Relaxed structures: P21/c Ca3WO6(10-1) on Pm-3m BaSnO3(110)

1 cell of Ca3WO6(10-1) on 2 of BaSnO3(110), with [010] along [1-10]; the film is strained by +3.5% and +0.3% in the plane and −1.3% along its normal. The learned potential PET-MAD placed the film on the substrate, for up to three pairs of terminations. DFT then relaxed up to 6 Å on each side of the interface, with the rest of the substrate held and the rest of the film rigid, and the same atoms of each slab alone.

The interface (14 Ba, 21 Ca, 84 O, 14 Sn and 7 W atoms), relaxed in r2SCAN+rVV10:
140
Lattice="0 5.8312 0 -8.2465 0 0 0 0 51.84" pbc="T T F"
O -6.184 4.471 6.531
O -2.061 4.471 6.531
Ba -8.245 5.684 7.54
Ba -4.122 5.684 7.54
O -8.245 2.621 7.684
O -4.122 2.621 7.684
Sn -6.183 2.974 7.781
Sn -2.06 2.974 7.781
O -6.185 1.304 8.979
O -2.061 1.304 8.979
O -6.188 4.23 9.352
O -2.065 4.23 9.352
O -4.124 0.017 10.611
O -0.001 0.017 10.611
Sn -6.185 5.826 10.615
Sn -2.062 5.826 10.615
Ba -4.126 2.889 10.661
Ba -0.003 2.889 10.661
O -6.185 1.458 12.084
O -2.062 1.458 12.084
O -6.185 4.373 12.084
O -2.062 4.373 12.084
Ba -4.123 0 13.542
Ba 0 0 13.542
Sn -6.185 2.916 13.542
O -4.123 2.916 13.542
Sn -2.062 2.916 13.542
O 0 2.916 13.542
O -6.185 1.458 14.999
O -2.062 1.458 14.999
O -6.185 4.373 14.999
O -2.062 4.373 14.999
Sn -6.185 0 16.457
O -4.123 0 16.457
Sn -2.062 0 16.457
O 0 0 16.457
Ba -4.123 2.916 16.457
Ba 0 2.916 16.457
O -6.185 1.458 17.915
O -2.062 1.458 17.915
O -6.185 4.373 17.915
O -2.062 4.373 17.915
Ba -4.123 0 19.373
Ba 0 0 19.373
Sn -6.185 2.916 19.373
O -4.123 2.916 19.373
Sn -2.062 2.916 19.373
O 0 2.916 19.373
O -6.185 1.458 20.831
O -2.062 1.458 20.831
O -6.185 4.373 20.831
O -2.062 4.373 20.831
O 0.001 0.032 22.222
O -4.124 0.003 22.338
Sn -2.051 0.001 22.276
Ba -8.236 2.906 22.262
Ba -4.135 2.925 22.287
Sn -6.197 5.823 22.304
O -6.301 4.322 23.715
O -1.954 4.317 23.651
O -6.25 1.414 23.816
O -1.998 1.435 23.787
O -4.158 2.978 25.068
Ba -0.042 5.787 25.149
Ba -4.081 0.067 25.196
Sn -2.076 2.953 25.194
Sn -6.168 2.905 25.252
O -8.197 2.855 25.506
O -2.195 4.483 26.466
O -6.027 4.558 26.538
O -2.281 1.759 26.804
O -5.795 1.552 26.909
O -8.028 0.356 27.707
Ca -3.973 3.135 27.767
Ca -0.249 2.692 27.919
W -6.255 5.736 28.117
Ca -2.094 0.033 28.16
O -4.379 5.484 28.478
O -6.835 4.181 28.996
O -1.579 3.988 29.293
O -6.374 0.884 29.702
O -1.38 1.355 29.891
O -3.836 2.549 30.059
Ca -8.198 5.457 30.675
Ca -6.213 2.874 30.774
W -2.054 2.907 30.782
Ca -4.237 0.316 30.855
O -0.251 3.254 31.455
O -2.731 4.49 31.689
O -5.795 4.774 31.925
O -2.472 1.877 32.336
O -5.601 1.574 32.581
O -8.018 0.3 32.872
Ca -4.076 3.235 33.382
W -6.204 5.807 33.492
Ca -2.079 5.808 33.492
Ca -0.081 2.551 33.603
O -4.388 5.486 34.109
O -6.805 4.209 34.404
O -1.687 3.908 34.647
O -6.619 0.993 35.06
O -1.487 1.294 35.306
O -3.914 2.57 35.599
Ca -8.212 5.462 36.107
Ca -6.223 2.89 36.219
W -2.099 2.892 36.216
Ca -4.229 0.321 36.324
O -0.28 3.209 36.833
O -2.708 4.49 37.124
O -5.822 4.789 37.374
O -2.508 1.877 37.784
O -5.636 1.574 38.03
O -8.053 0.3 38.321
Ca -4.111 3.235 38.831
W -6.239 5.807 38.94
Ca -2.114 5.808 38.941
Ca -0.116 2.551 39.051
O -4.423 5.486 39.557
O -6.84 4.209 39.852
O -1.722 3.908 40.096
O -6.692 1.054 40.463
O -1.538 1.274 40.726
O -3.951 2.594 41.068
Ca -0.016 5.51 41.539
Ca -3.952 0.3 41.729
Ca -6.207 2.881 41.685
W -2.094 2.888 41.684
O -0.276 3.224 42.258
O -6.004 5.049 42.517
O -2.64 4.463 42.6
O -2.55 1.758 43.132
O -8.058 0.486 43.873
O -5.882 1.911 43.955
W -6.168 0.013 44.14
Ca -8.194 2.867 44.519
Ca -3.814 3.216 44.467
O -4.351 5.668 44.55
Ca -1.97 5.705 44.526
O -1.848 3.649 45.283
O -6.667 4.586 45.312

The strained slab of P21/c Ca3WO6(10-1) alone (21 Ca, 42 O and 7 W atoms), relaxed in r2SCAN+rVV10:
70
Lattice="0 5.8312 0 -8.2465 0 0 0 0 32" pbc="T T F"
O -5.757 1.176 6.894
O -2.365 2.119 6.943
O -8.096 0.126 7.663
Ca -2.237 0.08 7.704
Ca -0.402 2.568 7.745
Ca -4.256 2.913 7.687
W -6.284 5.768 8.07
O -6.576 3.871 8.25
O -4.397 5.29 8.377
O -1.649 4.024 9.084
O -1.548 1.315 9.616
O -6.452 0.738 9.691
O -3.923 2.545 9.952
Ca -6.242 2.891 10.537
W -2.11 2.891 10.532
Ca -0.242 5.474 10.486
Ca -4.197 0.265 10.682
O -0.252 3.187 11.152
O -2.668 4.5 11.491
O -5.758 4.72 11.75
O -2.48 1.87 12.12
O -5.609 1.568 12.365
O -8.026 0.293 12.656
Ca -4.083 3.228 13.166
W -6.212 5.8 13.276
Ca -2.087 5.802 13.276
Ca -0.089 2.544 13.387
O -4.395 5.479 13.893
O -6.813 4.203 14.188
O -1.694 3.901 14.431
O -6.627 0.986 14.844
O -1.495 1.287 15.09
O -3.922 2.563 15.383
Ca -8.22 5.455 15.891
Ca -6.231 2.883 16.003
W -2.106 2.885 16
Ca -4.237 0.314 16.108
O -0.288 3.203 16.617
O -2.716 4.484 16.909
O -5.83 4.782 17.158
O -2.515 1.87 17.568
O -5.644 1.568 17.814
O -8.061 0.293 18.105
Ca -4.119 3.228 18.615
W -6.247 5.8 18.724
Ca -2.122 5.802 18.725
Ca -0.124 2.544 18.835
O -4.431 5.479 19.341
O -6.848 4.203 19.636
O -1.73 3.901 19.88
O -6.7 1.048 20.247
O -1.545 1.268 20.51
O -3.958 2.587 20.852
Ca -0.024 5.503 21.323
Ca -3.96 0.293 21.513
Ca -6.215 2.874 21.47
W -2.102 2.881 21.468
O -0.283 3.217 22.042
O -6.012 5.042 22.301
O -2.647 4.457 22.384
O -2.558 1.751 22.916
O -8.066 0.48 23.657
O -5.889 1.904 23.739
W -6.176 0.006 23.924
Ca -8.202 2.86 24.303
Ca -3.821 3.209 24.251
O -4.359 5.661 24.334
Ca -1.978 5.698 24.311
O -1.856 3.643 25.067
O -6.674 4.579 25.096

The interface (14 Ba, 21 Ca, 84 O, 14 Sn and 7 W atoms), relaxed in r2SCAN+rVV10:
140
Lattice="0 5.8312 0 -8.2465 0 0 0 0 53.76" pbc="T T F"
O -6.184 4.471 7.173
O -2.061 4.471 7.173
Ba -8.245 5.684 8.181
Ba -4.122 5.684 8.181
O -8.245 2.621 8.325
O -4.122 2.621 8.325
Sn -6.183 2.974 8.422
Sn -2.06 2.974 8.422
O -6.185 1.304 9.62
O -2.061 1.304 9.62
O -6.188 4.23 9.993
O -2.065 4.23 9.993
O -4.124 0.017 11.252
O -0.001 0.017 11.252
Ba -4.126 2.889 11.303
Ba -0.003 2.889 11.303
Sn -6.185 5.826 11.256
Sn -2.062 5.826 11.256
O -6.185 1.458 12.725
O -2.062 1.458 12.725
O -6.185 4.373 12.725
O -2.062 4.373 12.725
Ba -4.123 0 14.183
Ba 0 0 14.183
Sn -6.185 2.916 14.183
O -4.123 2.916 14.183
Sn -2.062 2.916 14.183
O 0 2.916 14.183
O -6.185 1.458 15.64
O -2.062 1.458 15.64
O -6.185 4.373 15.64
O -2.062 4.373 15.64
Sn -6.185 0 17.098
O -4.123 0 17.098
Sn -2.062 0 17.098
O 0 0 17.098
Ba -4.123 2.916 17.098
Ba 0 2.916 17.098
O -6.185 1.458 18.556
O -2.062 1.458 18.556
O -6.185 4.373 18.556
O -2.062 4.373 18.556
Ba -4.123 0 20.014
Ba 0 0 20.014
Sn -6.185 2.916 20.014
O -4.123 2.916 20.014
Sn -2.062 2.916 20.014
O 0 2.916 20.014
O -6.185 1.458 21.472
O -2.062 1.458 21.472
O -6.185 4.373 21.472
O -2.062 4.373 21.472
O -8.243 0.076 22.873
Ba -8.238 2.896 22.925
Ba -4.132 2.915 22.907
Sn -6.188 5.829 22.937
O -4.126 5.784 22.949
Sn -2.059 5.83 22.921
O -1.901 4.327 24.319
O -2.119 1.418 24.442
O -6.348 4.334 24.352
O -6.119 1.415 24.497
O -4.129 3.186 25.512
Ba -0.005 5.769 25.685
Ba -4.133 0.04 25.782
Sn -2.108 2.95 25.863
Sn -6.139 2.967 25.938
O -8.235 2.478 26.058
O -1.575 4.402 27.178
O -6.717 4.39 27.253
O -2.664 1.68 27.439
O -5.466 1.88 27.667
O -4.081 4.277 28.032
Ca -0.172 2.965 28.377
W -3.98 2.648 28.837
Ca -2.303 5.647 28.823
Ca -5.99 5.447 28.975
O -2.294 2.905 29.589
O -4.232 0.921 29.719
O -7.875 0.858 29.868
O -4.85 3.504 30.292
O -7.76 4.049 30.421
O -1.817 5.369 31.073
Ca -6.402 2.359 31.424
W -8.217 5.603 31.413
Ca -4.123 5.524 31.594
Ca -1.935 3.026 31.767
O -6.362 0.033 32.004
O -0.378 1.423 32.399
O -3.553 1.595 32.711
O -0.283 4.557 33.06
O -3.412 4.255 33.306
O -5.829 2.98 33.597
Ca -1.887 0.084 34.107
Ca -8.137 2.658 34.217
W -4.015 2.656 34.216
Ca -6.139 5.231 34.328
O -2.199 2.335 34.833
O -4.616 1.059 35.129
O -7.744 0.757 35.372
O -4.43 3.673 35.784
O -7.544 3.975 36.031
O -1.725 5.251 36.324
Ca -6.023 2.311 36.832
W -8.156 5.572 36.941
Ca -4.034 5.57 36.944
Ca -2.04 3.001 37.049
O -6.338 0.059 37.558
O -0.519 1.34 37.849
O -3.633 1.638 38.099
O -0.319 4.557 38.509
O -3.447 4.255 38.755
O -5.864 2.98 39.045
Ca -1.922 0.084 39.555
Ca -8.172 2.658 39.665
W -4.05 2.656 39.665
Ca -6.174 5.231 39.776
O -2.234 2.335 40.282
O -4.651 1.059 40.577
O -7.779 0.757 40.82
O -4.465 3.695 41.194
O -7.576 3.977 41.57
O -1.714 5.267 41.857
Ca -4.007 5.604 42.267
Ca -5.888 2.337 42.419
W -8.116 5.601 42.412
Ca -2.163 2.99 42.523
O -6.303 0.062 42.976
O -0.468 1.431 43.269
O -3.715 1.635 43.468
O -3.589 4.301 44.087
O -0.275 4.769 44.142
O -5.906 2.897 44.635
Ca -2.193 0.178 44.717
Ca -8.146 2.77 44.947
Ca -5.548 5.193 45.062
W -3.959 2.635 45.298
O -2.088 2.425 45.484
O -4.286 0.981 45.974
O -4.385 3.778 46.581

The strained slab of P21/c Ca3WO6(10-1) alone (21 Ca, 42 O and 7 W atoms), relaxed in r2SCAN+rVV10:
70
Lattice="0 5.8312 0 -8.2465 0 0 0 0 33.6" pbc="T T F"
O -3.664 1.539 7.159
O -3.784 4.329 7.774
O -5.973 2.859 8.28
W -4.099 2.671 8.45
Ca -2.518 0.118 8.672
Ca -8.175 2.543 8.781
Ca -5.873 5.12 9.026
O -2.156 2.409 9.113
O -7.773 0.557 9.611
O -4.464 0.99 9.654
O -4.345 3.663 10.282
O -7.596 3.881 10.459
O -1.756 5.247 10.762
Ca -5.906 2.305 11.207
Ca -2.174 2.971 11.327
W -8.194 5.538 11.333
Ca -4.055 5.529 11.476
O -6.348 0.036 11.891
O -0.489 1.329 12.18
O -3.597 1.606 12.544
O -0.281 4.545 12.919
O -3.41 4.243 13.165
O -5.827 2.968 13.456
Ca -1.885 0.072 13.966
Ca -8.135 2.645 14.075
W -4.013 2.644 14.075
Ca -6.137 5.219 14.186
O -2.197 2.323 14.692
O -4.614 1.046 14.987
O -7.742 0.745 15.23
O -4.428 3.661 15.643
O -7.543 3.962 15.89
O -1.723 5.239 16.182
Ca -6.021 2.299 16.691
W -8.154 5.56 16.799
Ca -4.032 5.558 16.802
Ca -2.038 2.989 16.908
O -6.336 0.047 17.417
O -0.517 1.328 17.708
O -3.631 1.626 17.958
O -0.317 4.545 18.367
O -3.445 4.243 18.613
O -5.862 2.968 18.904
Ca -1.92 0.072 19.414
Ca -8.17 2.645 19.524
W -4.048 2.644 19.524
Ca -6.172 5.219 19.635
O -2.232 2.323 20.141
O -4.649 1.046 20.436
O -7.777 0.745 20.679
O -4.463 3.683 21.052
O -7.574 3.965 21.429
O -1.712 5.255 21.715
Ca -4.005 5.591 22.125
Ca -5.886 2.325 22.278
W -8.114 5.589 22.27
Ca -2.161 2.978 22.381
O -6.301 0.05 22.835
O -0.466 1.419 23.128
O -3.713 1.623 23.327
O -3.587 4.288 23.946
O -0.274 4.757 24
O -5.904 2.885 24.494
Ca -2.191 0.166 24.576
Ca -8.144 2.758 24.805
Ca -5.546 5.181 24.92
W -3.957 2.623 25.157
O -2.086 2.413 25.343
O -4.284 0.969 25.833
O -4.383 3.766 26.44
